Relaxed point defects in BaSrO2 (R-3m)

Each is one defect in a periodic cell, named by the atoms that it adds and removes. Nearby atoms may have rearranged, and its site needn't be the most stable one. Unless it was free, the lattice is the bulk crystal's, which may come from another functional.

K in place of one Sr atom (Ba12KO24Sr11, charge -1), loosely relaxed in r2SCAN:
48
Lattice="-7.5511 2.1798 -6.2071 -1.8878 -7.6294 -6.2071 -9.4389 1.0899 6.2071" pbc="T T T"
Sr -9.455 -3.276 -9.316
O -9.445 -5.453 -7.855
O -5.688 -5.434 -7.87
O -11.315 -2.175 -7.87
O -7.57 -2.216 -7.885
Ba -15.128 -4.359 -6.244
Ba -11.313 -4.365 -6.176
Ba -7.585 -4.383 -6.162
Ba -3.815 -4.352 -6.189
Ba -13.186 -1.064 -6.186
Ba -9.422 -1.062 -6.215
Ba -5.692 -1.133 -6.207
O -7.423 -6.62 -4.635
O -3.754 -6.558 -4.551
O -16.995 -3.266 -4.563
O -13.212 -3.284 -4.558
O -9.445 -3.119 -4.637
O -5.7 -3.289 -4.493
O -11.299 0.017 -4.514
O -7.543 0.028 -4.535
Sr -13.219 -5.459 -3.127
K -9.445 -5.451 -3.105
Sr -5.669 -5.453 -3.096
Sr -15.115 -2.187 -3.11
Sr -11.328 -2.184 -3.106
Sr -7.561 -2.194 -3.085
Sr -3.777 -2.184 -3.113
Sr -13.222 1.085 -3.108
Sr -9.437 1.093 -3.1
Sr -5.657 1.093 -3.097
O -13.249 -1.114 -1.701
O -9.433 -1.099 -1.654
O -5.655 -1.082 -1.673
O -1.859 -1.076 -1.715
O -11.471 -4.283 -1.572
O -7.428 -4.294 -1.553
O -15.099 2.024 -1.57
O -11.339 2.19 -1.65
Ba -11.298 -6.528 -0.05
Ba -9.447 -3.286 -0.046
Ba -11.371 -0.032 -0.025
Ba -7.543 0.007 0.031
Ba -3.756 -0.005 -0.018
O -9.569 1.013 1.544
O -7.569 -2.175 1.649
O -11.33 -2.199 1.664
O -13.241 1.085 1.654
Sr -9.439 -1.087 3.088

K in place of one Sr atom (Ba12KO24Sr11, charge +1), loosely relaxed in r2SCAN:
48
Lattice="-7.5511 2.1798 -6.2071 -1.8878 -7.6294 -6.2071 -9.4389 1.0899 6.2071" pbc="T T T"
Sr -9.439 -3.321 -9.331
O -9.453 -5.451 -7.861
O -5.683 -5.445 -7.906
O -11.447 -2.21 -7.884
O -7.567 -2.108 -7.879
Ba -9.483 -1.041 -6.292
Ba -11.31 -4.357 -6.246
Ba -7.583 -4.368 -6.18
Ba -3.836 -4.37 -6.189
Ba -13.203 -1.059 -6.074
Ba -5.692 -1.135 -6.131
Ba -14.854 -4.537 -5.704
O -7.381 -6.605 -4.73
O -9.407 -3.005 -4.654
O -3.714 -6.586 -4.591
O -7.552 0.051 -4.571
O -16.946 -3.312 -4.499
O -13.105 -3.171 -4.473
O -5.751 -3.206 -4.519
O -11.417 0.03 -4.55
K -9.665 -5.306 -3.444
Sr -7.609 -1.999 -3.21
Sr -5.713 -5.582 -3.104
Sr -11.319 -2.153 -3.1
Sr -3.875 -2.24 -3.091
Sr -9.429 1.103 -3.128
Sr -13.154 1.213 -3.104
Sr -13.128 -5.501 -3.008
Sr -15.118 -2.1 -3.036
Sr -5.683 1.087 -3.015
O -1.726 -1.074 -1.701
O -13.336 -0.957 -1.659
O -11.23 2.123 -1.686
O -8.723 -6.653 -1.58
O -7.915 -5.341 -1.594
O -9.391 -1.18 -1.648
O -5.724 -1.178 -1.639
O -11.473 -4.255 -1.55
Ba -9.424 -3.424 -0.083
Ba -11.344 -0.105 -0.09
Ba -3.725 -0.009 -0.078
Ba -11.218 -6.505 -0.027
Ba -7.58 -0.001 0.041
O -9.694 1.006 1.533
O -11.301 -2.312 1.602
O -7.59 -2.136 1.681
O -13.318 0.91 1.759
Sr -9.621 -1.186 2.924

One interstitial K atom (Ba12KO24Sr12, charge +1), relaxed in r2SCAN:
49
Lattice="-7.5511 2.1798 -6.2071 -1.8878 -7.6294 -6.2071 -9.4389 1.0899 6.2071" pbc="T T T"
Sr -9.428 -3.279 -9.312
O -9.457 -5.456 -7.876
O -5.661 -5.402 -7.856
O -11.379 -2.211 -7.85
O -7.511 -2.202 -7.852
Ba -15.098 -4.361 -6.198
Ba -11.329 -4.385 -6.229
Ba -7.576 -4.375 -6.203
Ba -9.434 -1.102 -6.223
Ba -3.776 -4.326 -6.12
Ba -13.261 -1.12 -6.146
Ba -5.632 -1.108 -6.12
O -7.57 -6.545 -4.551
O -3.765 -6.529 -4.568
O -9.453 -3.286 -4.55
O -7.533 0.005 -4.572
O -16.956 -3.256 -4.53
O -5.722 -3.301 -4.508
O -13.201 -3.236 -4.526
O -11.316 0.009 -4.549
Sr -11.284 -2.173 -3.195
Sr -13.187 1.126 -3.192
Sr -9.359 1.133 -3.222
Sr -5.72 -5.511 -3.105
Sr -9.426 -5.443 -3.111
Sr -15.116 -2.186 -3.081
Sr -7.636 -2.195 -3.106
Sr -5.669 1.103 -3.097
Sr -13.191 -5.062 -2.968
Sr -4.149 -2.391 -2.943
O -7.547 -4.356 -1.662
O -13.229 -1.098 -1.726
O -9.434 -1.087 -1.739
O -11.317 2.185 -1.742
O -11.319 -4.275 -1.645
O -5.721 -1.124 -1.639
O -15.026 2.146 -1.642
O -1.86 -1.075 -1.422
Ba -11.327 0.003 -0.51
Ba -11.282 -6.509 -0.005
Ba -9.439 -3.27 0.013
Ba -7.574 0.015 -0.024
Ba -3.782 0.014 -0.02
O -11.316 -2.341 1.63
O -13.345 1.175 1.638
O -9.321 1.16 1.642
O -7.511 -2.182 1.678
K -11.345 -0.019 2.364
Sr -9.082 -1.27 3.242
